Relaxed crystal structures

NaClF6 (C2/m), relaxed in PBE0:
{"group": "C2/m", "cell": {"a": 9.692, "b": 5.798, "c": 5.554, "beta": 125.9}, "sites": [["Na", "2a", 0, 0, 0], ["Cl", "2d", 0, 0.5, 0.5], ["F", "4i", 0.289, 0, 0.1725], ["F", "8j", 0.0562, 0.2849, 0.3472]]}

NaClO4 (F-43m), relaxed in PBE0:
{"group": "F-43m", "cell": {"a": 7.367}, "sites": [["Na", "4b", 0.5, 0.5, 0.5], ["Cl", "4a", 0, 0, 0], ["O", "16e", 0.1127, 0.1127, 0.1127]]}

NaClO4 (P-43m), relaxed in PBE0:
{"group": "P-43m", "cell": {"a": 4.383}, "sites": [["Na", "1b", 0.5, 0.5, 0.5], ["Cl", "1a", 0, 0, 0], ["O", "4e", 0.1886, 0.1886, 0.1886]]}

Cs2NaYCl6 (Fm-3m), relaxed in PBE0:
{"group": "Fm-3m", "cell": {"a": 10.836}, "sites": [["Cs", "8c", 0.25, 0.25, 0.25], ["Na", "4b", 0.5, 0.5, 0.5], ["Y", "4a", 0, 0, 0], ["Cl", "24e", 0.2426, 0, 0]]}

Cs2NaLuCl6 (Fm-3m), relaxed in PBE0:
{"group": "Fm-3m", "cell": {"a": 10.769}, "sites": [["Cs", "8c", 0.25, 0.25, 0.25], ["Na", "4b", 0.5, 0.5, 0.5], ["Lu", "4a", 0, 0, 0], ["Cl", "24e", 0.2405, 0, 0]]}

NaLi3Cl4 (Pm-3m), relaxed in PBE0:
{"group": "Pm-3m", "cell": {"a": 5.277}, "sites": [["Na", "1a", 0, 0, 0], ["Li", "3c", 0, 0.5, 0.5], ["Cl", "1b", 0.5, 0.5, 0.5], ["Cl", "3d", 0.5, 0, 0]]}

HeNaCl (F-43m), relaxed in PBE0:
{"group": "F-43m", "cell": {"a": 6.122}, "sites": [["Na", "4a", 0, 0, 0], ["Cl", "4b", 0.5, 0.5, 0.5], ["He", "4c", 0.25, 0.25, 0.25]]}

Na(ClO4)Ne4 (F-43m), relaxed in PBE0:
{"group": "F-43m", "cell": {"a": 8.71}, "sites": [["Cl", "4a", 0, 0, 0], ["Na", "4c", 0.25, 0.25, 0.25], ["O", "16e", 0.095, 0.095, 0.095], ["Ne", "16e", 0.6227, 0.6227, 0.6227]]}

Na(ClO4)He4 (F-43m), relaxed in PBE0:
{"group": "F-43m", "cell": {"a": 8.593}, "sites": [["Cl", "4a", 0, 0, 0], ["Na", "4c", 0.25, 0.25, 0.25], ["O", "16e", 0.0962, 0.0962, 0.0962], ["He", "16e", 0.6157, 0.6157, 0.6157]]}

NaClO4 (Cmcm), relaxed in PBE0:
{"group": "Cmcm", "cell": {"a": 7.151, "b": 6.536, "c": 7.122}, "sites": [["Na", "4c", 0, 0.6613, 0.25], ["Cl", "4c", 0, 0.1682, 0.25], ["O", "8g", 0.1629, 0.0396, 0.25], ["O", "8f", 0, 0.2977, 0.0871]]}

Na(ClO4)He4 (F-43m), relaxed in PBE0:
{"group": "F-43m", "cell": {"a": 8.808}, "sites": [["Cl", "4a", 0, 0, 0], ["Na", "4c", 0.25, 0.25, 0.25], ["O", "16e", 0.0939, 0.0939, 0.0939], ["He", "16e", 0.4074, 0.4074, 0.4074]]}

Na(ClO4)He4 (Amm2), relaxed in PBE0:
{"group": "Amm2", "cell": {"a": 8.855, "b": 7.162, "c": 6.129}, "sites": [["Cl", "2a", 0, 0, 0], ["Na", "2a", 0, 0, 0.4892], ["O", "4d", 0, 0.1622, 0.8593], ["O", "4c", 0.132, 0, 0.1347], ["He", "4c", 0.3089, 0, 0.5846], ["He", "4e", 0.5, 0.2512, 0.3354]]}

Na(ClO4)He4 (P-42m), relaxed in PBE0:
{"group": "P-42m", "cell": {"a": 4.757, "c": 10.351}, "sites": [["Cl", "1a", 0, 0, 0], ["Na", "1d", 0.5, 0.5, 0], ["O", "4n", 0.1741, 0.1741, 0.0804], ["He", "2h", 0.5, 0.5, 0.3142], ["He", "2f", 0.5, 0, 0.5]]}
